Relaxed structures from a DFT study of a neutral N atom on C's site in H-covered 4H-SiC(11-20)

They can include metastable forms and reference structures, such as a clean host or a free molecule. Learned potentials proposed many of the starting structures, and made any amorphous part.

A slab (C63H32NSi64, net moment 1 μB), relaxed in r2SCAN+rVV10 with the first 32 atoms held:
160
Lattice="10.6518 0 0 0 10.0684 0 0 0 25" pbc="T T F"
H 2.848 2.021 6
H 8.174 2.021 6
H 1.073 4.538 6
H 6.399 4.538 6
H 4.253 7.055 6
H 9.579 7.055 6
H 0.702 9.572 6
H 6.028 9.572 6
H 0.509 2.25 6.335
H 5.835 2.25 6.335
H 4.06 4.767 6.335
H 9.386 4.767 6.335
H 1.266 7.284 6.335
H 6.592 7.284 6.335
H 3.041 9.801 6.335
H 8.367 9.801 6.335
Si 0 0 7.217
Si 5.326 0 7.217
C 0 1.89 7.217
C 5.326 1.89 7.217
Si 3.551 2.517 7.217
Si 8.877 2.517 7.217
C 3.551 4.407 7.217
C 8.877 4.407 7.217
Si 1.775 5.034 7.217
Si 7.101 5.034 7.217
C 1.775 6.924 7.217
C 7.101 6.924 7.217
Si 3.551 7.551 7.217
Si 8.877 7.551 7.217
C 3.551 9.441 7.217
C 8.877 9.441 7.217
Si 2.653 0.005 8.738
Si 7.979 0.005 8.738
C 2.662 1.896 8.743
C 7.987 1.894 8.742
Si 0.892 2.523 8.738
Si 6.219 2.522 8.738
C 0.892 4.402 8.743
C 6.218 4.403 8.749
Si 4.447 5.039 8.738
Si 9.774 5.036 8.738
C 4.44 6.929 8.742
C 9.765 6.928 8.743
Si 0.883 7.555 8.738
Si 6.209 7.555 8.738
C 0.883 9.436 8.744
C 6.21 9.435 8.744
Si 5.321 0.002 10.275
Si 10.648 0.003 10.276
C 0 1.894 10.274
C 5.326 1.893 10.273
Si 3.554 2.522 10.28
Si 8.88 2.519 10.275
C 3.552 4.407 10.273
C 8.881 4.404 10.275
Si 1.778 5.036 10.276
Si 7.111 5.038 10.287
C 1.775 6.928 10.274
C 7.101 6.929 10.276
Si 3.548 7.552 10.275
Si 8.874 7.554 10.278
C 3.547 9.439 10.275
C 8.873 9.44 10.274
Si 2.66 0.002 11.81
Si 7.987 0.003 11.809
C 2.66 1.894 11.813
C 7.986 1.896 11.813
Si 0.886 2.519 11.81
Si 6.208 2.519 11.807
C 0.89 4.406 11.817
C 6.212 4.403 11.826
Si 4.438 5.026 11.807
Si 9.757 5.038 11.812
C 4.439 6.924 11.812
C 9.765 6.929 11.814
Si 0.889 7.552 11.81
Si 6.212 7.552 11.808
C 0.886 9.438 11.812
C 6.211 9.44 11.815
Si 5.325 0.006 13.346
Si 10.65 0.002 13.345
C 10.65 1.893 13.346
Si 3.549 2.52 13.341
Si 8.88 2.521 13.349
Si 7.122 5.048 13.315
C 1.78 6.93 13.348
Si 3.552 7.552 13.344
Si 8.88 7.552 13.347
C 5.327 1.907 13.354
C 3.565 4.403 13.353
C 8.867 4.403 13.357
Si 1.784 5.04 13.355
C 7.097 6.92 13.358
C 3.552 9.44 13.351
C 8.872 9.441 13.351
Si 2.659 0.004 14.883
Si 7.984 0.008 14.882
C 2.66 1.898 14.883
C 7.976 1.91 14.884
Si 0.878 2.521 14.881
Si 6.21 2.493 14.879
C 0.891 4.405 14.882
N 6.213 4.403 14.881
Si 4.403 5.046 14.883
Si 9.77 5.026 14.879
C 4.45 6.92 14.886
C 9.769 6.924 14.884
Si 0.892 7.554 14.883
Si 6.213 7.563 14.88
C 0.885 9.44 14.884
C 6.211 9.444 14.883
Si 5.318 0.008 16.413
Si 10.644 0.004 16.417
C 5.322 1.906 16.413
C 10.644 1.891 16.423
Si 3.549 2.524 16.418
Si 8.883 2.527 16.41
C 3.561 4.402 16.421
C 8.861 4.406 16.41
Si 1.785 5.042 16.405
Si 7.12 5.049 16.418
C 1.781 6.928 16.424
C 7.1 6.918 16.407
Si 3.546 7.56 16.419
Si 8.876 7.559 16.41
C 3.551 9.442 16.423
C 8.871 9.441 16.421
Si 2.655 0.017 17.946
Si 7.983 0.018 17.945
C 2.641 1.89 17.926
C 7.966 1.891 17.922
Si 0.887 2.528 17.94
Si 6.215 2.527 17.936
C 0.855 4.39 17.908
C 6.184 4.387 17.884
Si 4.44 5.047 17.944
Si 9.757 5.053 17.938
C 4.457 6.919 17.927
C 9.779 6.924 17.922
Si 0.882 7.56 17.942
Si 6.208 7.558 17.936
C 0.911 9.422 17.921
C 6.239 9.422 17.914
H 3.145 2.261 18.826
H 8.474 2.262 18.819
H 1.358 4.743 18.82
H 6.721 4.747 18.772
H 3.952 7.291 18.826
H 9.271 7.295 18.82
H 0.398 9.771 18.827
H 5.722 9.76 18.823
H 0.2 2.064 19.184
H 5.518 2.073 19.175
H 3.764 4.581 19.189
H 9.072 4.582 19.177
H 1.566 7.088 19.184
H 6.907 7.088 19.17
H 3.343 9.623 19.188
H 8.669 9.625 19.187

A slab (C63H32NSi64, net moment 1 μB), relaxed in r2SCAN+rVV10 with the first 32 atoms held:
160
Lattice="10.6518 0 0 0 10.0684 0 0 0 25" pbc="T T F"
H 2.848 2.021 6
H 8.174 2.021 6
H 1.073 4.538 6
H 6.399 4.538 6
H 4.253 7.055 6
H 9.579 7.055 6
H 0.702 9.572 6
H 6.028 9.572 6
H 0.509 2.25 6.335
H 5.835 2.25 6.335
H 4.06 4.767 6.335
H 9.386 4.767 6.335
H 1.266 7.284 6.335
H 6.592 7.284 6.335
H 3.041 9.801 6.335
H 8.367 9.801 6.335
Si 0 0 7.217
Si 5.326 0 7.217
C 0 1.89 7.217
C 5.326 1.89 7.217
Si 3.551 2.517 7.217
Si 8.877 2.517 7.217
C 3.551 4.407 7.217
C 8.877 4.407 7.217
Si 1.775 5.034 7.217
Si 7.101 5.034 7.217
C 1.775 6.924 7.217
C 7.101 6.924 7.217
Si 3.551 7.551 7.217
Si 8.877 7.551 7.217
C 3.551 9.441 7.217
C 8.877 9.441 7.217
Si 2.655 0.004 8.738
Si 7.979 0 8.738
C 2.662 1.895 8.743
C 7.988 1.894 8.742
Si 0.892 2.52 8.738
Si 6.219 2.52 8.737
C 0.892 4.401 8.744
C 6.218 4.402 8.744
Si 4.448 5.041 8.738
Si 9.774 5.04 8.738
C 4.438 6.931 8.748
C 9.766 6.929 8.743
Si 0.882 7.556 8.738
Si 6.209 7.558 8.738
C 0.884 9.437 8.745
C 6.21 9.437 8.742
Si 5.322 0.002 10.273
Si 10.644 0.001 10.281
C 0 1.894 10.275
C 5.326 1.894 10.273
Si 3.552 2.516 10.277
Si 8.879 2.518 10.276
C 3.554 4.405 10.277
C 8.881 4.406 10.275
Si 1.778 5.036 10.276
Si 7.107 5.037 10.274
C 1.773 6.926 10.276
C 7.101 6.929 10.276
Si 3.542 7.56 10.287
Si 8.875 7.556 10.277
C 3.549 9.442 10.274
C 8.871 9.439 10.274
Si 7.992 0.002 11.81
C 2.664 1.891 11.816
C 7.988 1.895 11.812
Si 0.887 2.514 11.812
Si 6.215 2.514 11.806
C 0.889 4.404 11.815
C 6.215 4.401 11.81
Si 4.446 5.034 11.806
Si 9.764 5.04 11.812
C 4.447 6.924 11.827
C 9.762 6.932 11.82
Si 0.894 7.559 11.812
Si 6.215 7.557 11.805
C 0.884 9.441 11.815
C 6.21 9.442 11.815
Si 2.661 10.051 11.812
Si 10.644 0.002 13.342
C 5.325 1.898 13.349
Si 3.551 2.517 13.349
Si 8.872 2.513 13.348
Si 1.768 5.034 13.349
Si 7.102 5.033 13.339
C 7.083 6.923 13.348
Si 3.528 7.569 13.309
C 8.873 9.441 13.349
Si 5.319 0.006 13.355
C 10.649 1.895 13.351
C 3.554 4.424 13.355
C 8.874 4.404 13.351
C 1.782 6.924 13.363
Si 8.866 7.562 13.36
C 3.555 9.43 13.36
Si 2.668 0.005 14.882
C 2.662 1.898 14.885
C 7.982 1.89 14.888
Si 0.883 2.514 14.884
Si 6.211 2.517 14.884
C 0.885 4.401 14.885
C 6.209 4.424 14.887
Si 4.441 5.024 14.883
Si 9.763 5.037 14.884
N 4.438 6.925 14.885
C 9.764 6.927 14.885
Si 0.88 7.557 14.88
Si 6.262 7.57 14.884
C 0.886 9.443 14.885
C 6.198 9.431 14.885
Si 7.984 10.047 14.886
Si 5.316 0.007 16.409
Si 10.642 0.004 16.421
C 5.322 1.895 16.424
C 10.647 1.892 16.425
Si 3.558 2.523 16.412
Si 8.877 2.519 16.42
C 3.555 4.422 16.416
C 8.874 4.403 16.426
Si 1.775 5.035 16.412
Si 7.108 5.035 16.428
C 1.792 6.922 16.403
C 7.092 6.921 16.428
Si 3.536 7.566 16.424
Si 8.866 7.567 16.405
C 3.556 9.424 16.414
C 8.875 9.442 16.432
Si 2.661 0.002 17.941
C 2.65 1.883 17.92
C 7.97 1.888 17.933
Si 0.895 2.522 17.942
Si 6.218 2.52 17.949
C 0.867 4.387 17.919
C 6.187 4.383 17.928
Si 4.448 5.05 17.946
Si 9.772 5.052 17.945
C 4.468 6.919 17.897
C 9.789 6.923 17.914
Si 0.894 7.56 17.932
Si 6.214 7.568 17.947
C 0.915 9.42 17.919
C 6.237 9.428 17.92
Si 7.987 0.016 17.952
H 3.159 2.244 18.822
H 8.479 2.261 18.83
H 1.379 4.736 18.825
H 6.7 4.732 18.834
H 3.939 7.302 18.778
H 9.296 7.301 18.818
H 0.405 9.759 18.83
H 5.723 9.773 18.827
H 0.213 2.058 19.187
H 5.524 2.052 19.187
H 3.747 4.602 19.183
H 9.089 4.59 19.189
H 1.584 7.083 19.168
H 6.892 7.095 19.191
H 3.358 9.621 19.182
H 8.664 9.615 19.197

A slab (C63H32NSi64, net moment 1 μB), relaxed in r2SCAN+rVV10 with the first 32 atoms held:
160
Lattice="10.6518 0 0 0 10.0684 0 0 0 25" pbc="T T F"
H 2.848 2.021 6
H 8.174 2.021 6
H 1.073 4.538 6
H 6.399 4.538 6
H 4.253 7.055 6
H 9.579 7.055 6
H 0.702 9.572 6
H 6.028 9.572 6
H 0.509 2.25 6.335
H 5.835 2.25 6.335
H 4.06 4.767 6.335
H 9.386 4.767 6.335
H 1.266 7.284 6.335
H 6.592 7.284 6.335
H 3.041 9.801 6.335
H 8.367 9.801 6.335
Si 0 0 7.217
Si 5.326 0 7.217
C 0 1.89 7.217
C 5.326 1.89 7.217
Si 3.551 2.517 7.217
Si 8.877 2.517 7.217
C 3.551 4.407 7.217
C 8.877 4.407 7.217
Si 1.775 5.034 7.217
Si 7.101 5.034 7.217
C 1.775 6.924 7.217
C 7.101 6.924 7.217
Si 3.551 7.551 7.217
Si 8.877 7.551 7.217
C 3.551 9.441 7.217
C 8.877 9.441 7.217
Si 2.653 0.004 8.738
Si 7.98 0.005 8.738
C 2.662 1.894 8.741
C 7.988 1.895 8.742
Si 0.893 2.523 8.741
Si 6.219 2.521 8.737
C 0.89 4.402 8.742
C 6.218 4.4 8.744
Si 4.452 5.04 8.745
Si 9.772 5.038 8.739
C 4.439 6.929 8.743
C 9.765 6.929 8.742
Si 0.882 7.554 8.737
Si 6.209 7.556 8.739
C 0.884 9.435 8.744
C 6.21 9.436 8.744
Si 5.322 0.002 10.275
Si 10.647 0.001 10.276
C 5.325 1.895 10.274
C 10.65 1.893 10.273
Si 3.548 2.52 10.273
Si 8.877 2.519 10.276
C 3.552 4.403 10.287
C 8.881 4.406 10.28
Si 1.778 5.026 10.272
Si 7.097 5.037 10.278
C 1.776 6.923 10.273
C 7.101 6.928 10.275
Si 3.547 7.552 10.274
Si 8.875 7.553 10.276
C 3.547 9.44 10.276
C 8.873 9.438 10.274
Si 2.662 0.006 11.812
Si 7.987 0.001 11.81
C 2.667 1.908 11.817
C 7.988 1.892 11.809
Si 0.888 2.519 11.804
Si 6.218 2.519 11.812
C 0.904 4.401 11.815
C 6.204 4.402 11.819
Si 4.457 5.046 11.782
Si 9.774 5.039 11.82
C 4.434 6.919 11.82
C 9.768 6.929 11.811
Si 0.889 7.551 11.808
Si 6.216 7.55 11.811
C 0.889 9.439 11.812
C 6.209 9.439 11.813
Si 5.323 0.005 13.346
Si 10.649 0.001 13.346
C 5.316 1.907 13.346
C 10.65 1.895 13.346
Si 3.549 2.493 13.345
Si 8.869 2.518 13.346
N 3.552 4.401 13.346
C 8.88 4.403 13.347
Si 1.743 5.044 13.347
Si 7.106 5.023 13.345
C 1.787 6.918 13.348
C 7.105 6.922 13.347
Si 3.551 7.56 13.346
Si 8.88 7.551 13.347
C 3.549 9.442 13.347
C 8.875 9.438 13.348
Si 2.661 0.006 14.88
Si 7.986 0.002 14.883
C 2.665 1.909 14.875
C 7.987 1.893 14.885
Si 0.886 2.518 14.885
Si 6.218 2.52 14.877
C 0.902 4.401 14.879
C 6.201 4.404 14.872
Si 4.452 5.045 14.901
Si 9.772 5.039 14.873
C 4.432 6.919 14.872
C 9.767 6.93 14.885
Si 0.887 7.552 14.885
Si 6.215 7.55 14.879
C 0.889 9.44 14.881
C 6.209 9.439 14.88
Si 5.32 0.003 16.416
Si 10.645 0.003 16.417
C 5.321 1.892 16.417
C 10.647 1.891 16.42
Si 3.552 2.523 16.416
Si 8.879 2.524 16.416
C 3.547 4.402 16.4
C 8.875 4.405 16.415
Si 1.778 5.031 16.419
Si 7.1 5.039 16.413
C 1.777 6.922 16.422
C 7.103 6.926 16.417
Si 3.543 7.557 16.415
Si 8.872 7.557 16.417
C 3.549 9.439 16.417
C 8.875 9.438 16.423
Si 2.657 0.014 17.943
Si 7.983 0.016 17.945
C 2.645 1.887 17.923
C 7.97 1.888 17.925
Si 0.893 2.526 17.939
Si 6.216 2.522 17.939
C 0.858 4.388 17.92
C 6.186 4.384 17.916
Si 4.446 5.05 17.927
Si 9.763 5.048 17.942
C 4.455 6.92 17.919
C 9.78 6.921 17.927
Si 0.881 7.557 17.943
Si 6.207 7.56 17.938
C 0.912 9.42 17.919
C 6.238 9.422 17.919
H 3.154 2.255 18.821
H 8.475 2.26 18.824
H 1.369 4.739 18.828
H 6.697 4.731 18.824
H 3.946 7.286 18.818
H 9.273 7.291 18.825
H 0.399 9.768 18.826
H 5.724 9.768 18.825
H 0.205 2.056 19.179
H 5.524 2.054 19.178
H 3.741 4.582 19.159
H 9.074 4.582 19.181
H 1.571 7.089 19.182
H 6.894 7.088 19.177
H 3.347 9.617 19.182
H 8.669 9.62 19.187

A slab (C63H32NSi64, net moment 1 μB), relaxed in r2SCAN+rVV10 with the first 32 atoms held:
160
Lattice="10.6518 0 0 0 10.0684 0 0 0 25" pbc="T T F"
H 2.848 2.021 6
H 8.174 2.021 6
H 1.073 4.538 6
H 6.399 4.538 6
H 4.253 7.055 6
H 9.579 7.055 6
H 0.702 9.572 6
H 6.028 9.572 6
H 0.509 2.25 6.335
H 5.835 2.25 6.335
H 4.06 4.767 6.335
H 9.386 4.767 6.335
H 1.266 7.284 6.335
H 6.592 7.284 6.335
H 3.041 9.801 6.335
H 8.367 9.801 6.335
Si 0 0 7.217
Si 5.326 0 7.217
C 0 1.89 7.217
C 5.326 1.89 7.217
Si 3.551 2.517 7.217
Si 8.877 2.517 7.217
C 3.551 4.407 7.217
C 8.877 4.407 7.217
Si 1.775 5.034 7.217
Si 7.101 5.034 7.217
C 1.775 6.924 7.217
C 7.101 6.924 7.217
Si 3.551 7.551 7.217
Si 8.877 7.551 7.217
C 3.551 9.441 7.217
C 8.877 9.441 7.217
Si 2.653 0.004 8.736
Si 7.977 0.004 8.742
C 2.661 1.895 8.741
C 7.988 1.895 8.742
Si 0.892 2.518 8.74
Si 6.219 2.52 8.738
C 0.891 4.401 8.746
C 6.218 4.402 8.744
Si 4.449 5.039 8.736
Si 9.772 5.039 8.738
C 4.439 6.929 8.743
C 9.764 6.928 8.743
Si 0.878 7.56 8.745
Si 6.21 7.558 8.739
C 0.885 9.438 8.742
C 6.208 9.436 8.742
Si 5.325 0.002 10.276
C 0.002 1.89 10.279
C 5.325 1.894 10.273
Si 3.554 2.516 10.273
Si 8.878 2.516 10.278
C 3.554 4.402 10.272
C 8.88 4.405 10.276
Si 1.784 5.034 10.272
Si 7.104 5.039 10.277
C 1.782 6.924 10.286
C 7.099 6.93 10.28
Si 3.55 7.559 10.271
Si 8.881 7.559 10.279
C 3.545 9.443 10.277
C 8.87 9.441 10.276
Si 10.647 10.051 10.278
Si 2.655 0.006 11.82
Si 7.981 0.003 11.808
C 2.662 1.899 11.812
C 7.986 1.895 11.813
Si 0.888 2.517 11.814
Si 6.21 2.514 11.812
C 0.891 4.423 11.817
C 6.211 4.404 11.813
Si 4.439 5.034 11.804
Si 9.757 5.035 11.814
C 4.419 6.924 11.81
C 9.77 6.925 11.826
Si 0.865 7.567 11.775
Si 6.203 7.561 11.821
C 0.891 9.428 11.821
C 6.209 9.441 11.81
Si 0.007 0.005 13.348
C 10.651 1.897 13.349
Si 3.546 2.517 13.349
Si 8.871 2.515 13.349
C 3.544 4.424 13.35
C 8.874 4.402 13.349
Si 1.775 5.025 13.346
Si 7.098 5.036 13.348
N 1.773 6.924 13.346
C 7.1 6.927 13.348
Si 3.593 7.569 13.348
Si 8.869 7.558 13.347
C 3.535 9.431 13.35
C 8.875 9.443 13.349
Si 5.321 10.048 13.349
C 5.318 1.89 13.351
Si 2.656 0.007 14.877
Si 7.984 0.004 14.888
C 2.663 1.9 14.888
C 7.986 1.897 14.886
Si 0.89 2.519 14.881
Si 6.211 2.515 14.886
C 0.892 4.424 14.878
C 6.211 4.405 14.884
Si 4.44 5.036 14.893
Si 9.759 5.037 14.881
C 4.421 6.925 14.887
C 9.774 6.927 14.868
Si 0.873 7.564 14.904
Si 6.205 7.562 14.871
C 0.891 9.428 14.875
C 6.211 9.443 14.889
Si 5.323 0.005 16.424
C -0.001 1.891 16.417
C 5.323 1.893 16.427
Si 3.557 2.522 16.426
Si 8.881 2.522 16.418
C 3.553 4.403 16.428
C 8.878 4.406 16.42
Si 1.788 5.037 16.421
Si 7.107 5.041 16.418
C 1.787 6.924 16.4
C 7.106 6.929 16.413
Si 3.55 7.566 16.422
Si 8.878 7.564 16.413
C 3.55 9.444 16.423
C 8.877 9.441 16.423
Si 10.646 10.06 16.416
Si 7.985 0.016 17.946
C 2.645 1.888 17.932
C 7.974 1.889 17.928
Si 0.892 2.523 17.941
Si 6.221 2.527 17.946
C 0.863 4.388 17.917
C 6.191 4.39 17.922
Si 9.77 5.051 17.944
C 4.46 6.925 17.927
C 9.785 6.921 17.92
Si 0.883 7.563 17.925
Si 6.216 7.56 17.939
C 0.917 9.423 17.921
C 6.241 9.421 17.926
Si 2.662 0.016 17.951
Si 4.447 5.053 17.951
H 3.15 2.26 18.831
H 8.481 2.258 18.827
H 1.377 4.733 18.824
H 6.705 4.738 18.828
H 3.96 7.3 18.828
H 9.282 7.295 18.82
H 0.399 9.763 18.827
H 5.729 9.76 18.836
H 0.198 2.059 19.18
H 5.533 2.06 19.187
H 3.758 4.59 19.191
H 9.084 4.585 19.184
H 1.589 7.08 19.152
H 6.907 7.084 19.175
H 3.35 9.619 19.189
H 8.675 9.625 19.189

A slab (C63H32NSi64, net moment 1 μB), relaxed in r2SCAN+rVV10 with the first 32 atoms held:
160
Lattice="10.6518 0 0 0 10.0684 0 0 0 25" pbc="T T F"
H 2.848 2.021 6
H 8.174 2.021 6
H 1.073 4.538 6
H 6.399 4.538 6
H 4.253 7.055 6
H 9.579 7.055 6
H 0.702 9.572 6
H 6.028 9.572 6
H 0.509 2.25 6.335
H 5.835 2.25 6.335
H 4.06 4.767 6.335
H 9.386 4.767 6.335
H 1.266 7.284 6.335
H 6.592 7.284 6.335
H 3.041 9.801 6.335
H 8.367 9.801 6.335
Si 0 0 7.217
Si 5.326 0 7.217
C 0 1.89 7.217
C 5.326 1.89 7.217
Si 3.551 2.517 7.217
Si 8.877 2.517 7.217
C 3.551 4.407 7.217
C 8.877 4.407 7.217
Si 1.775 5.034 7.217
Si 7.101 5.034 7.217
C 1.775 6.924 7.217
C 7.101 6.924 7.217
Si 3.551 7.551 7.217
Si 8.877 7.551 7.217
C 3.551 9.441 7.217
C 8.877 9.441 7.217
Si 2.653 0.005 8.738
Si 7.98 0.005 8.737
C 2.661 1.894 8.741
C 7.987 1.896 8.743
Si 0.892 2.522 8.738
Si 6.217 2.522 8.736
C 0.893 4.403 8.747
Si 4.447 5.033 8.736
Si 9.768 5.041 8.739
C 4.44 6.926 8.741
C 9.765 6.93 8.743
Si 0.884 7.556 8.738
Si 6.207 7.555 8.737
C 0.883 9.435 8.743
C 6.21 9.437 8.746
C 6.216 4.401 8.755
Si 5.323 0.006 10.278
Si 10.647 0.002 10.276
C 0 1.893 10.271
C 5.33 1.908 10.278
Si 3.552 2.52 10.272
Si 8.883 2.522 10.279
C 3.57 4.403 10.276
C 8.868 4.405 10.28
Si 1.787 5.039 10.285
Si 7.12 5.045 10.253
C 1.779 6.929 10.272
C 7.096 6.918 10.281
Si 3.55 7.554 10.274
Si 8.878 7.553 10.278
C 3.55 9.441 10.274
C 8.87 9.441 10.274
Si 2.66 0.003 11.811
Si 7.985 0.006 11.81
C 2.662 1.897 11.81
C 7.979 1.909 11.809
Si 0.881 2.519 11.81
Si 6.213 2.494 11.809
C 0.892 4.404 11.809
N 6.217 4.402 11.806
Si 4.407 5.046 11.811
Si 9.77 5.025 11.809
C 4.451 6.919 11.81
C 9.768 6.923 11.809
Si 0.892 7.553 11.81
Si 6.214 7.561 11.809
C 0.886 9.439 11.81
C 6.212 9.442 11.809
Si 5.326 0.006 13.344
Si 10.65 0.001 13.346
C 5.329 1.908 13.337
C 10.65 1.893 13.347
Si 8.881 2.52 13.343
C 3.565 4.403 13.342
C 8.866 4.403 13.335
Si 1.784 5.039 13.336
C 1.78 6.93 13.346
C 7.097 6.92 13.335
Si 3.552 7.553 13.349
Si 8.88 7.551 13.344
C 3.553 9.441 13.345
C 8.872 9.44 13.344
Si 3.55 2.52 13.351
Si 7.119 5.047 13.369
Si 2.66 0.004 14.883
Si 7.987 0.004 14.883
C 2.66 1.895 14.881
C 7.987 1.897 14.88
Si 0.886 2.52 14.881
Si 6.209 2.52 14.883
C 0.888 4.407 14.874
C 6.212 4.404 14.862
Si 4.437 5.028 14.885
Si 9.757 5.039 14.88
C 4.439 6.925 14.883
C 9.764 6.93 14.879
Si 0.888 7.553 14.882
Si 6.211 7.553 14.882
C 0.886 9.439 14.881
C 6.212 9.441 14.877
Si 5.319 0.004 16.415
Si 10.646 0.005 16.416
C 5.322 1.892 16.418
C 10.648 1.893 16.419
Si 3.555 2.527 16.411
Si 8.881 2.524 16.416
C 3.548 4.407 16.421
C 8.877 4.404 16.418
Si 1.779 5.039 16.414
Si 7.112 5.04 16.399
C 1.777 6.927 16.42
C 7.104 6.927 16.415
Si 3.545 7.558 16.417
Si 8.872 7.56 16.413
C 3.55 9.439 16.421
C 8.876 9.441 16.421
Si 2.657 0.018 17.944
Si 7.983 0.017 17.944
C 2.644 1.89 17.921
C 7.969 1.889 17.924
Si 0.891 2.527 17.939
Si 6.218 2.528 17.937
C 0.86 4.389 17.917
C 6.187 4.39 17.904
Si 9.767 5.049 17.942
Si 4.443 5.051 17.943
C 4.456 6.923 17.925
C 9.78 6.922 17.922
Si 0.881 7.56 17.941
Si 6.209 7.559 17.939
C 0.913 9.423 17.919
C 6.239 9.421 17.917
H 3.152 2.262 18.819
H 8.475 2.261 18.822
H 1.374 4.737 18.823
H 6.709 4.741 18.805
H 3.95 7.294 18.824
H 9.272 7.293 18.82
H 0.399 9.77 18.825
H 5.724 9.769 18.822
H 0.203 2.057 19.179
H 5.525 2.065 19.176
H 3.762 4.583 19.185
H 9.076 4.588 19.182
H 1.57 7.091 19.18
H 6.902 7.088 19.175
H 3.346 9.623 19.184
H 8.67 9.621 19.185

A slab (C63H32NSi64, net moment 1 μB), relaxed in r2SCAN+rVV10 with the first 32 atoms held:
160
Lattice="10.6518 0 0 0 10.0684 0 0 0 25" pbc="T T F"
H 2.848 2.021 6
H 8.174 2.021 6
H 1.073 4.538 6
H 6.399 4.538 6
H 4.253 7.055 6
H 9.579 7.055 6
H 0.702 9.572 6
H 6.028 9.572 6
H 0.509 2.25 6.335
H 5.835 2.25 6.335
H 4.06 4.767 6.335
H 9.386 4.767 6.335
H 1.266 7.284 6.335
H 6.592 7.284 6.335
H 3.041 9.801 6.335
H 8.367 9.801 6.335
Si 0 0 7.217
Si 5.326 0 7.217
C 0 1.89 7.217
C 5.326 1.89 7.217
Si 3.551 2.517 7.217
Si 8.877 2.517 7.217
C 3.551 4.407 7.217
C 8.877 4.407 7.217
Si 1.775 5.034 7.217
Si 7.101 5.034 7.217
C 1.775 6.924 7.217
C 7.101 6.924 7.217
Si 3.551 7.551 7.217
Si 8.877 7.551 7.217
C 3.551 9.441 7.217
C 8.877 9.441 7.217
Si 7.981 0.005 8.738
C 2.664 1.893 8.745
C 7.987 1.895 8.74
Si 0.891 2.518 8.74
Si 6.219 2.518 8.736
C 0.892 4.402 8.745
C 6.217 4.399 8.742
Si 4.452 5.037 8.734
Si 9.772 5.041 8.739
C 9.763 6.931 8.747
Si 0.887 7.561 8.74
Si 6.21 7.562 8.734
C 0.882 9.437 8.744
C 6.207 9.44 8.746
Si 2.652 10.06 8.74
C 4.445 6.926 8.753
Si 5.315 0.005 10.287
Si 10.643 0.002 10.274
C 5.324 1.897 10.273
C 10.649 1.895 10.273
Si 3.553 2.519 10.28
Si 8.875 2.515 10.277
C 3.556 4.424 10.278
C 8.876 4.405 10.274
Si 1.771 5.035 10.279
Si 7.104 5.034 10.27
C 1.783 6.925 10.286
C 7.082 6.923 10.271
Si 3.532 7.564 10.25
Si 8.865 7.562 10.288
C 3.55 9.427 10.281
C 8.87 9.443 10.271
Si 2.668 0.005 11.811
C 2.661 1.898 11.81
C 7.981 1.89 11.811
Si 0.882 2.515 11.811
Si 6.209 2.517 11.812
C 0.885 4.401 11.81
C 6.207 4.424 11.811
Si 4.438 5.025 11.811
Si 9.762 5.037 11.812
N 4.436 6.925 11.806
C 9.762 6.928 11.81
Si 0.879 7.557 11.81
Si 6.254 7.569 11.811
C 0.885 9.443 11.81
C 6.197 9.43 11.811
Si 7.982 10.048 11.812
Si 5.319 0.006 13.341
C 5.324 1.898 13.349
C 10.648 1.896 13.347
Si 3.551 2.518 13.345
Si 8.872 2.514 13.349
C 3.553 4.424 13.341
C 8.873 4.405 13.347
Si 1.767 5.035 13.344
C 1.781 6.925 13.331
C 7.083 6.924 13.349
Si 8.867 7.561 13.337
C 3.554 9.429 13.338
Si 10.645 0.003 13.352
Si 7.101 5.034 13.356
Si 3.529 7.568 13.379
C 8.873 9.442 13.351
Si 7.992 0.004 14.888
C 2.664 1.892 14.879
C 7.988 1.896 14.887
Si 0.887 2.516 14.884
Si 6.215 2.516 14.89
C 0.889 4.406 14.881
C 6.215 4.403 14.886
Si 4.445 5.036 14.888
Si 9.764 5.041 14.885
C 4.447 6.926 14.866
C 9.764 6.933 14.876
Si 0.895 7.56 14.88
Si 6.216 7.559 14.889
C 0.884 9.442 14.881
C 6.211 9.444 14.882
Si 2.661 10.053 14.882
Si 5.32 0.005 16.422
Si 10.644 0.004 16.415
C 5.323 1.893 16.424
C 10.65 1.893 16.422
Si 3.555 2.521 16.417
Si 8.882 2.524 16.421
C 3.551 4.405 16.418
C 8.878 4.406 16.424
Si 1.781 5.039 16.417
Si 7.109 5.04 16.421
C 1.779 6.925 16.417
C 7.107 6.928 16.42
Si 3.542 7.565 16.402
Si 8.875 7.561 16.418
C 3.553 9.442 16.423
C 8.876 9.439 16.427
Si 2.661 0.016 17.947
C 2.646 1.889 17.926
C 7.972 1.888 17.929
Si 0.893 2.526 17.944
Si 6.219 2.526 17.946
C 0.864 4.388 17.919
C 6.188 4.389 17.921
Si 4.444 5.054 17.943
Si 9.772 5.052 17.947
C 4.458 6.924 17.912
C 9.786 6.923 17.925
Si 0.886 7.561 17.94
Si 6.21 7.562 17.941
C 0.915 9.423 17.919
C 6.239 9.423 17.924
Si 7.985 0.014 17.951
H 3.155 2.26 18.823
H 8.478 2.259 18.828
H 1.379 4.737 18.824
H 6.7 4.738 18.828
H 3.943 7.299 18.805
H 9.28 7.296 18.824
H 0.401 9.768 18.827
H 5.726 9.767 18.832
H 0.204 2.057 19.184
H 5.528 2.059 19.185
H 3.752 4.591 19.181
H 9.085 4.587 19.187
H 1.579 7.092 19.178
H 6.894 7.087 19.182
H 3.346 9.62 19.188
H 8.673 9.623 19.193
